Relaxed surfaces of Sn2Se3 (R-3)

Miller indices refer to the conventional cell with roughly a = 6.7 Å, c = 21.9 Å. A slab's termination, or an adsorbate's site, needn't be the most stable one. Unless it was free, the lattice is the bulk crystal's, which may come from another functional.

A (0001) slab (12 Se and 8 Sn atoms), relaxed in r2SCAN with the first 8 atoms held:
20
Lattice="6.9401 0 0 -3.47 6.0103 0 0 0 28.0153" pbc="T T F"
Se -0.899 1.999 12.403
Se 2.189 4.232 12.403
Se -1.29 5.79 12.403
Sn 0 0 14.025
Sn 0 4.007 13.991
Se 0.899 2.008 15.612
Se -2.18 4.227 15.612
Se 1.281 5.785 15.612
Sn 0 0 8.097
Se 4.403 0.069 9.064
Se 1.328 2.163 9.064
Se 4.679 3.779 9.064
Sn 0 4.007 10.426
Sn 3.47 2.003 10.879
Sn 3.47 2.003 17.136
Sn 0 0 17.589
Se 2.261 0.228 18.952
Se 5.612 1.844 18.952
Se 2.537 3.938 18.952
Sn 0 4.007 19.918
